Relaxed structures from a DFT study of cyclo[C(C(CH)(CH3))CHCHC(CH3)CHCH] adsorbed on Ru(0001)

They can include metastable forms and reference structures, such as a clean host or a free molecule. Learned potentials proposed many of the starting structures, and made any amorphous part.

A slab (C10H11Ru100), relaxed in rev-vdW-DF2 with the first 50 atoms held:
121
Lattice="13.5531 0 0 -6.7765 11.7373 0 0 0 25" pbc="T T F"
Ru 0 1.565 6
Ru 2.711 1.565 6
Ru 5.421 1.565 6
Ru 8.132 1.565 6
Ru 10.842 1.565 6
Ru -1.355 3.912 6
Ru 1.355 3.912 6
Ru 4.066 3.912 6
Ru 6.777 3.912 6
Ru 9.487 3.912 6
Ru -2.711 6.26 6
Ru 0 6.26 6
Ru 2.711 6.26 6
Ru 5.421 6.26 6
Ru 8.132 6.26 6
Ru -4.066 8.607 6
Ru -1.355 8.607 6
Ru 1.355 8.607 6
Ru 4.066 8.607 6
Ru 6.776 8.607 6
Ru -5.421 10.955 6
Ru -2.711 10.955 6
Ru 0 10.955 6
Ru 2.711 10.955 6
Ru 5.421 10.955 6
Ru 1.355 0.782 8.138
Ru 4.066 0.782 8.138
Ru 6.777 0.782 8.138
Ru 9.487 0.782 8.138
Ru 12.198 0.782 8.138
Ru 0 3.13 8.138
Ru 2.711 3.13 8.138
Ru 5.421 3.13 8.138
Ru 8.132 3.13 8.138
Ru 10.843 3.13 8.138
Ru -1.355 5.477 8.138
Ru 1.355 5.477 8.138
Ru 4.066 5.477 8.138
Ru 6.777 5.477 8.138
Ru 9.487 5.477 8.138
Ru -2.711 7.825 8.138
Ru 0 7.825 8.138
Ru 2.711 7.825 8.138
Ru 5.421 7.825 8.138
Ru 8.132 7.825 8.138
Ru -4.066 10.172 8.138
Ru -1.355 10.172 8.138
Ru 1.355 10.172 8.138
Ru 4.066 10.172 8.138
Ru 6.777 10.172 8.138
Ru 2.704 10.944 10.241
Ru 0.001 1.562 10.275
Ru 2.706 1.563 10.277
Ru 5.407 1.564 10.25
Ru 8.139 1.573 10.28
Ru 10.844 1.567 10.267
Ru -1.351 3.914 10.28
Ru 1.354 3.912 10.275
Ru 4.069 3.911 10.27
Ru 6.77 3.926 10.261
Ru 9.49 3.915 10.27
Ru -2.71 6.261 10.278
Ru 0.001 6.258 10.271
Ru 2.712 6.254 10.281
Ru 5.424 6.266 10.28
Ru 8.133 6.261 10.274
Ru -4.068 8.609 10.274
Ru -1.355 8.602 10.274
Ru 1.356 8.604 10.265
Ru 4.067 8.608 10.285
Ru 6.778 8.609 10.269
Ru -5.423 10.95 10.276
Ru 0.01 10.944 10.275
Ru 5.418 10.947 10.291
Ru -2.717 10.954 10.274
Ru 1.357 0.778 12.342
Ru 4.019 0.761 12.345
Ru 6.739 0.751 12.343
Ru 12.242 0.807 12.334
Ru 0.005 3.121 12.343
Ru 2.68 3.136 12.328
Ru 10.882 3.156 12.327
Ru -1.348 5.476 12.34
Ru 1.349 5.479 12.337
Ru 4.06 5.499 12.332
Ru 6.779 5.524 12.34
Ru 9.518 5.501 12.332
Ru -2.719 7.827 12.341
Ru 0.012 7.834 12.34
Ru 2.714 7.773 12.336
Ru 5.426 7.823 12.341
Ru 8.135 7.82 12.341
Ru -1.352 10.121 12.328
Ru -4.058 10.177 12.342
Ru 6.787 10.166 12.342
Ru 9.529 0.794 12.381
Ru 5.404 3.133 12.385
Ru 8.155 3.181 12.411
Ru 1.312 10.128 12.416
Ru 4.106 10.156 12.38
C 2.558 10.941 13.837
H 3.414 10.275 14.244
C 5.63 1.587 14.434
C 9.323 0.486 14.523
C 6.795 0.737 14.479
C 8.119 1.323 14.455
C 5.701 3.027 14.543
C 7.046 3.589 14.518
C 8.223 2.777 14.556
H 4.673 1.116 14.711
H 7.146 4.634 14.836
H -0.089 11.452 14.846
H 9.142 3.213 14.947
H 3.641 3.342 15.144
H 4.627 4.824 15.116
H 11.33 0.257 15.278
H 10.703 1.905 15.44
C 4.644 3.747 15.35
C 10.424 0.843 15.494
H 4.847 3.634 16.431
H 10.105 0.628 16.53

A slab (C10H11Ru100), relaxed in rev-vdW-DF2 with the first 50 atoms held:
121
Lattice="13.5531 0 0 -6.7765 11.7373 0 0 0 25" pbc="T T F"
Ru 0 1.565 6
Ru 2.711 1.565 6
Ru 5.421 1.565 6
Ru 8.132 1.565 6
Ru 10.842 1.565 6
Ru -1.355 3.912 6
Ru 1.355 3.912 6
Ru 4.066 3.912 6
Ru 6.777 3.912 6
Ru 9.487 3.912 6
Ru -2.711 6.26 6
Ru 0 6.26 6
Ru 2.711 6.26 6
Ru 5.421 6.26 6
Ru 8.132 6.26 6
Ru -4.066 8.607 6
Ru -1.355 8.607 6
Ru 1.355 8.607 6
Ru 4.066 8.607 6
Ru 6.776 8.607 6
Ru -5.421 10.955 6
Ru -2.711 10.955 6
Ru 0 10.955 6
Ru 2.711 10.955 6
Ru 5.421 10.955 6
Ru 1.355 0.782 8.138
Ru 4.066 0.782 8.138
Ru 6.777 0.782 8.138
Ru 9.487 0.782 8.138
Ru 12.198 0.782 8.138
Ru 0 3.13 8.138
Ru 2.711 3.13 8.138
Ru 5.421 3.13 8.138
Ru 8.132 3.13 8.138
Ru 10.843 3.13 8.138
Ru -1.355 5.477 8.138
Ru 1.355 5.477 8.138
Ru 4.066 5.477 8.138
Ru 6.777 5.477 8.138
Ru 9.487 5.477 8.138
Ru -2.711 7.825 8.138
Ru 0 7.825 8.138
Ru 2.711 7.825 8.138
Ru 5.421 7.825 8.138
Ru 8.132 7.825 8.138
Ru -4.066 10.172 8.138
Ru -1.355 10.172 8.138
Ru 1.355 10.172 8.138
Ru 4.066 10.172 8.138
Ru 6.777 10.172 8.138
Ru -1.35 3.922 10.237
Ru 0.005 1.572 10.268
Ru 2.711 1.564 10.282
Ru 5.416 1.564 10.276
Ru 8.126 1.567 10.271
Ru 10.841 1.573 10.268
Ru 1.359 3.915 10.276
Ru 4.062 3.91 10.277
Ru 6.769 3.913 10.288
Ru 9.498 3.919 10.281
Ru -2.706 6.258 10.275
Ru -0.006 6.261 10.278
Ru 2.707 6.26 10.276
Ru 5.423 6.257 10.29
Ru 8.131 6.261 10.282
Ru -4.068 8.608 10.266
Ru -1.358 8.604 10.273
Ru 1.348 8.607 10.273
Ru 4.067 8.601 10.27
Ru 6.771 8.609 10.276
Ru 2.711 10.942 10.271
Ru -5.423 10.954 10.273
Ru -2.715 10.95 10.278
Ru 0 10.954 10.274
Ru 5.415 10.951 10.252
Ru 1.395 0.806 12.347
Ru 4.065 0.777 12.341
Ru 6.732 0.761 12.334
Ru 12.234 0.825 12.34
Ru 2.695 3.127 12.341
Ru 5.404 3.126 12.342
Ru 0.002 3.172 12.322
Ru -1.369 5.463 12.34
Ru 1.354 5.477 12.34
Ru 4.058 5.481 12.342
Ru 6.777 5.477 12.339
Ru 9.49 5.522 12.341
Ru -2.712 7.823 12.341
Ru -0.008 7.819 12.343
Ru 2.679 7.802 12.332
Ru 5.412 7.778 12.346
Ru 8.148 7.802 12.334
Ru 1.312 10.148 12.332
Ru -4.034 10.159 12.333
Ru -1.358 10.173 12.341
Ru 9.434 0.783 12.376
Ru 10.81 3.14 12.414
Ru 8.112 3.156 12.37
Ru 4.038 10.14 12.389
Ru 6.796 10.164 12.388
C 9.689 2.32 13.934
C 10.922 0.174 14.446
H 8.845 2.951 14.363
C 6.642 11.704 14.425
C 12.233 0.79 14.467
C 9.712 1.007 14.542
C 5.272 9.67 14.498
C 6.596 10.263 14.546
C 4.069 10.455 14.536
H 0.812 0.456 14.71
H 12.314 1.812 14.846
H 5.192 8.619 14.809
H 3.169 9.995 14.946
H 7.703 8.48 15.095
H -4.878 9.973 15.092
H 7.717 1.2 15.339
C 7.68 9.558 15.326
H 1.566 11.282 15.403
C 8.625 0.603 15.51
H 7.507 9.673 16.412
H 8.96 0.76 16.551

A slab (C10H11Ru100), relaxed in rev-vdW-DF2 with the first 50 atoms held:
121
Lattice="13.5531 0 0 -6.7765 11.7373 0 0 0 25" pbc="T T F"
Ru 0 1.565 6
Ru 2.711 1.565 6
Ru 5.421 1.565 6
Ru 8.132 1.565 6
Ru 10.842 1.565 6
Ru -1.355 3.912 6
Ru 1.355 3.912 6
Ru 4.066 3.912 6
Ru 6.777 3.912 6
Ru 9.487 3.912 6
Ru -2.711 6.26 6
Ru 0 6.26 6
Ru 2.711 6.26 6
Ru 5.421 6.26 6
Ru 8.132 6.26 6
Ru -4.066 8.607 6
Ru -1.355 8.607 6
Ru 1.355 8.607 6
Ru 4.066 8.607 6
Ru 6.776 8.607 6
Ru -5.421 10.955 6
Ru -2.711 10.955 6
Ru 0 10.955 6
Ru 2.711 10.955 6
Ru 5.421 10.955 6
Ru 1.355 0.782 8.138
Ru 4.066 0.782 8.138
Ru 6.777 0.782 8.138
Ru 9.487 0.782 8.138
Ru 12.198 0.782 8.138
Ru 0 3.13 8.138
Ru 2.711 3.13 8.138
Ru 5.421 3.13 8.138
Ru 8.132 3.13 8.138
Ru 10.843 3.13 8.138
Ru -1.355 5.477 8.138
Ru 1.355 5.477 8.138
Ru 4.066 5.477 8.138
Ru 6.777 5.477 8.138
Ru 9.487 5.477 8.138
Ru -2.711 7.825 8.138
Ru 0 7.825 8.138
Ru 2.711 7.825 8.138
Ru 5.421 7.825 8.138
Ru 8.132 7.825 8.138
Ru -4.066 10.172 8.138
Ru -1.355 10.172 8.138
Ru 1.355 10.172 8.138
Ru 4.066 10.172 8.138
Ru 6.777 10.172 8.138
Ru 5.439 10.961 10.246
Ru 0.001 1.57 10.28
Ru 2.711 1.563 10.284
Ru 5.424 1.564 10.28
Ru 8.138 1.556 10.291
Ru 10.837 1.561 10.288
Ru -1.36 3.907 10.27
Ru 1.357 3.913 10.278
Ru 4.069 3.911 10.274
Ru 6.774 3.91 10.271
Ru 9.487 3.913 10.272
Ru 2.71 6.241 10.253
Ru -2.717 6.255 10.274
Ru -0.003 6.261 10.28
Ru 5.415 6.252 10.284
Ru 8.129 6.256 10.279
Ru -4.068 8.604 10.277
Ru -1.361 8.612 10.276
Ru 1.333 8.617 10.262
Ru 4.085 8.616 10.252
Ru 6.782 8.607 10.28
Ru 2.719 10.947 10.25
Ru -5.415 10.952 10.277
Ru -2.712 10.952 10.28
Ru -0.002 10.955 10.27
Ru 1.352 0.775 12.338
Ru 4.071 0.777 12.341
Ru 6.746 0.796 12.338
Ru 12.231 0.799 12.332
Ru -0.028 3.115 12.338
Ru 2.716 3.084 12.336
Ru 5.449 3.114 12.339
Ru 8.133 3.134 12.342
Ru 10.839 3.125 12.342
Ru -1.396 5.453 12.331
Ru 6.795 5.462 12.34
Ru 9.48 5.475 12.343
Ru -2.713 7.817 12.337
Ru 2.74 7.845 12.318
Ru 5.455 7.849 12.335
Ru 8.127 7.822 12.34
Ru -4.063 10.169 12.343
Ru -1.364 10.17 12.338
Ru 6.767 10.179 12.337
Ru 9.473 0.794 12.369
Ru 1.335 5.469 12.372
Ru 4.07 5.473 12.437
Ru -0.067 7.823 12.355
Ru 1.345 10.17 12.423
Ru 4.091 10.19 12.361
C 2.857 10.584 13.948
C 1.294 7.13 14.347
C 3.696 7.646 14.423
C 2.34 8.139 14.403
C 1.565 5.719 14.528
C 1.983 9.594 14.519
H 2.857 11.566 14.488
C 3.992 6.222 14.578
H 0.26 7.462 14.575
C 2.939 5.266 14.652
H 4.486 8.358 14.693
H 2.57 3.123 14.843
H 0.788 5.105 14.993
H 4.958 5.96 15.016
H 4.231 3.632 15.266
C 3.175 3.93 15.306
H 0.095 9.416 15.599
C 1.045 9.969 15.648
H 0.803 11.04 15.611
H 2.86 3.984 16.365
H 1.515 9.742 16.622
